Relaxed surfaces of O3La8Al2Ba2BiTe (Cmmm)

Miller indices refer to the conventional cell with roughly a = 38.2 Å, b = 7.1 Å, c = 7.1 Å. A slab's termination, or an adsorbate's site, needn't be the most stable one. Unless it was free, the lattice is the bulk crystal's, which may come from another functional.

A (100) slab (4 Al, 4 Ba, 2 Bi, 16 La, 6 O and 2 Te atoms), relaxed in r2SCAN+rVV10:
34
Lattice="7.0841 0 0 0 7.0875 0 0 0 31.8122" pbc="T T F"
Ba 3.542 0 8.006
Ba 0 3.544 8.007
Bi 0 0 8.435
Te 3.542 3.544 8.492
O 3.542 0 10.772
O 0 3.544 10.771
La 1.765 1.766 11.002
La 5.319 1.766 11.002
La 1.765 5.322 11.002
La 5.319 5.322 11.002
Al 0 0 13.359
La 3.542 0 13.416
La 0 3.544 13.416
Al 3.542 3.544 13.372
O 3.542 0 15.906
La 1.772 1.773 15.906
La 5.312 1.773 15.906
O 0 3.544 15.906
La 1.772 5.314 15.906
La 5.312 5.314 15.906
La 3.542 0 18.396
La 0 3.544 18.396
Al 3.542 3.544 18.44
Al 0 0 18.453
La 1.765 1.766 20.811
La 5.319 1.766 20.811
La 1.765 5.322 20.811
La 5.319 5.322 20.811
O 3.542 0 21.04
O 0 3.544 21.041
Te 3.542 3.544 23.32
Bi 0 0 23.377
Ba 3.542 0 23.806
Ba 0 3.544 23.805

A (100) slab with Al4La16O6 beyond the crystal's formula (8 Al, 4 Ba, 2 Bi, 32 La, 12 O and 2 Te atoms), relaxed in r2SCAN+rVV10:
60
Lattice="7.0841 0 0 0 7.0875 0 0 0 45.0321" pbc="T T F"
O 3.542 0 7.956
La 1.771 1.773 8.001
La 5.313 1.773 8.001
O 0 3.544 7.953
La 1.771 5.315 8.001
La 5.313 5.315 8.001
Al 0 0 10.374
Al 3.542 3.544 10.377
La 3.542 0 10.523
La 0 3.544 10.522
O 3.542 0 12.996
La 1.771 1.772 13.013
La 5.313 1.772 13.013
O 0 3.544 12.994
La 1.771 5.316 13.013
La 5.313 5.316 13.013
Al 0 0 15.545
La 3.542 0 15.479
La 0 3.544 15.478
Al 3.542 3.544 15.521
La 1.771 1.773 17.912
La 5.313 1.773 17.912
La 1.771 5.314 17.912
La 5.313 5.314 17.912
O 3.542 0 18.094
O 0 3.544 18.089
Bi 0 0 20.431
Te 3.542 3.544 20.449
Ba 3.542 0 20.985
Ba 0 3.544 21.011
Ba 0 0 24.021
Ba 3.542 3.544 24.047
Te 3.542 0 24.583
Bi 0 3.544 24.601
O 0 0 26.943
O 3.542 3.544 26.938
La 1.771 1.77 27.12
La 5.313 1.77 27.12
La 1.771 5.317 27.12
La 5.313 5.317 27.12
Al 3.542 0 29.511
Al 0 3.544 29.487
La 0 0 29.554
La 3.542 3.544 29.553
O 0 0 32.038
La 1.771 1.772 32.019
La 5.313 1.772 32.019
O 3.542 3.544 32.036
La 1.771 5.316 32.019
La 5.313 5.316 32.019
La 0 0 34.51
La 3.542 3.544 34.509
Al 3.542 0 34.655
Al 0 3.544 34.658
La 1.771 1.771 37.031
La 5.313 1.771 37.031
La 1.771 5.316 37.031
La 5.313 5.316 37.031
O 0 0 37.079
O 3.542 3.544 37.076

A (100) slab with Al4Ba4Bi2La16O6 beyond the crystal's formula (16 Al, 16 Ba, 8 Bi, 64 La, 24 O and 6 Te atoms), relaxed in r2SCAN+rVV10:
134
Lattice="7.0875 0 0 0 14.1682 0 0 0 50.845" pbc="T T F"
Ba 0 3.542 7.996
Ba 3.544 7.113 8.013
Ba 0 10.626 8.017
Ba 3.544 14.139 8.013
Bi 0 0.01 8.434
Bi 0 7.074 8.434
Te 3.544 10.626 8.509
O 3.544 0.001 10.77
O 0 3.542 10.772
O 3.544 7.083 10.77
O 0 10.626 10.772
La 1.756 1.755 10.986
La 5.331 1.755 10.986
La 1.756 5.329 10.986
La 5.331 5.329 10.986
La 1.766 8.853 11.01
La 5.321 8.853 11.01
La 1.766 12.399 11.01
La 5.321 12.399 11.01
Al 0 0.018 13.35
Al 0 7.066 13.35
La 3.544 0.003 13.411
La 0 3.542 13.409
Al 3.544 3.542 13.358
La 3.544 7.081 13.411
La 0 10.626 13.411
Al 3.544 10.626 13.378
La 1.773 1.772 15.905
La 5.315 1.772 15.905
O 0 3.542 15.896
La 1.773 5.312 15.905
La 5.315 5.312 15.905
O 3.544 7.086 15.896
La 1.772 8.856 15.902
La 5.316 8.856 15.902
O 0 10.626 15.899
La 1.772 12.396 15.902
La 5.316 12.396 15.902
O 3.544 14.166 15.896
La 3.544 0 18.382
La 0 3.542 18.383
Al 3.544 3.542 18.442
La 3.544 7.084 18.382
La 0 10.626 18.385
Al 3.544 10.626 18.443
Al 0 0 18.462
Al 0 7.084 18.462
La 1.769 1.767 20.82
La 5.318 1.767 20.82
La 1.769 5.317 20.82
La 5.318 5.317 20.82
La 1.769 8.851 20.821
La 5.319 8.851 20.821
La 1.769 12.401 20.821
La 5.319 12.401 20.821
O 3.544 0.001 20.993
O 0 3.542 21
O 3.544 7.083 20.993
O 0 10.626 20.999
Bi 0 0 23.345
Bi 0 7.084 23.345
Te 3.544 3.542 23.353
Te 3.544 10.626 23.354
Ba 3.544 0 23.914
Ba 0 3.542 23.889
Ba 3.544 7.084 23.914
Ba 0 10.626 23.888
Ba 0 0 26.931
Ba 0 7.084 26.931
Ba 3.544 3.542 26.957
Ba 3.544 10.626 26.956
Bi 3.544 0 27.5
Te 0 3.542 27.491
Bi 3.544 7.084 27.5
Te 0 10.626 27.492
O 3.544 3.542 29.846
O 3.544 10.626 29.845
O 0 -0.001 29.852
O 0 7.085 29.852
La 1.775 1.767 30.024
La 5.313 1.767 30.024
La 1.775 5.317 30.024
La 5.313 5.317 30.024
La 1.775 8.851 30.025
La 5.313 8.851 30.025
La 1.775 12.401 30.025
La 5.313 12.401 30.025
Al 3.544 0 32.383
Al 0 3.542 32.402
Al 3.544 7.084 32.383
Al 0 10.626 32.403
La 0 0 32.463
La 3.544 3.542 32.46
La 0 7.084 32.463
La 3.544 10.626 32.462
O 0 0.002 34.949
La 1.772 1.772 34.943
La 5.316 1.772 34.943
O 3.544 3.542 34.946
La 1.772 5.312 34.943
La 5.316 5.312 34.943
O 0 7.082 34.949
La 1.771 8.856 34.94
La 5.316 8.856 34.94
O 3.544 10.626 34.949
La 1.771 12.396 34.94
La 5.316 12.396 34.94
La 3.544 3.542 37.434
La 0 7.087 37.434
La 3.544 10.626 37.436
La 0 14.165 37.434
Al 0 3.542 37.467
Al 3.544 7.102 37.495
Al 0 10.626 37.487
Al 3.544 14.15 37.495
La 1.777 1.769 39.835
La 5.31 1.769 39.835
La 1.777 5.315 39.835
La 5.31 5.315 39.835
La 1.788 8.839 39.859
La 5.3 8.839 39.859
La 1.788 12.414 39.859
La 5.3 12.414 39.859
O 0 -0.001 40.075
O 3.544 3.542 40.073
O 0 7.085 40.075
O 3.544 10.626 40.073
Te 0 3.542 42.336
Bi 3.544 7.094 42.411
Bi 3.544 14.158 42.411
Ba 0 0.029 42.832
Ba 3.544 3.542 42.828
Ba 0 7.055 42.832
Ba 3.544 10.626 42.849

A (100) slab with Ba4 beyond the crystal's formula (4 Al, 8 Ba, 2 Bi, 16 La, 6 O and 2 Te atoms), relaxed in r2SCAN+rVV10:
38
Lattice="7.0841 0 0 0 7.0875 0 0 0 37.9203" pbc="T T F"
Ba 0 0 8.07
Ba 3.542 3.544 8.059
Ba 3.542 0 10.91
Ba 0 3.544 10.912
Bi 0 0 11.559
Te 3.542 3.544 11.568
O 3.542 0 13.87
O 0 3.544 13.869
La 1.771 1.772 14.037
La 5.313 1.772 14.037
La 1.771 5.316 14.037
La 5.313 5.316 14.037
Al 0 0 16.408
Al 3.542 3.544 16.428
La 3.542 0 16.48
La 0 3.544 16.479
O 3.542 0 18.96
La 1.77 1.771 18.96
La 5.314 1.771 18.96
O 0 3.544 18.96
La 1.77 5.317 18.96
La 5.314 5.317 18.96
La 3.542 0 21.441
La 0 3.544 21.441
Al 0 0 21.513
Al 3.542 3.544 21.493
La 1.771 1.772 23.883
La 5.313 1.772 23.883
La 1.771 5.316 23.883
La 5.313 5.316 23.883
O 3.542 0 24.05
O 0 3.544 24.052
Bi 0 0 26.362
Te 3.542 3.544 26.353
Ba 3.542 0 27.01
Ba 0 3.544 27.009
Ba 0 0 29.85
Ba 3.542 3.544 29.862
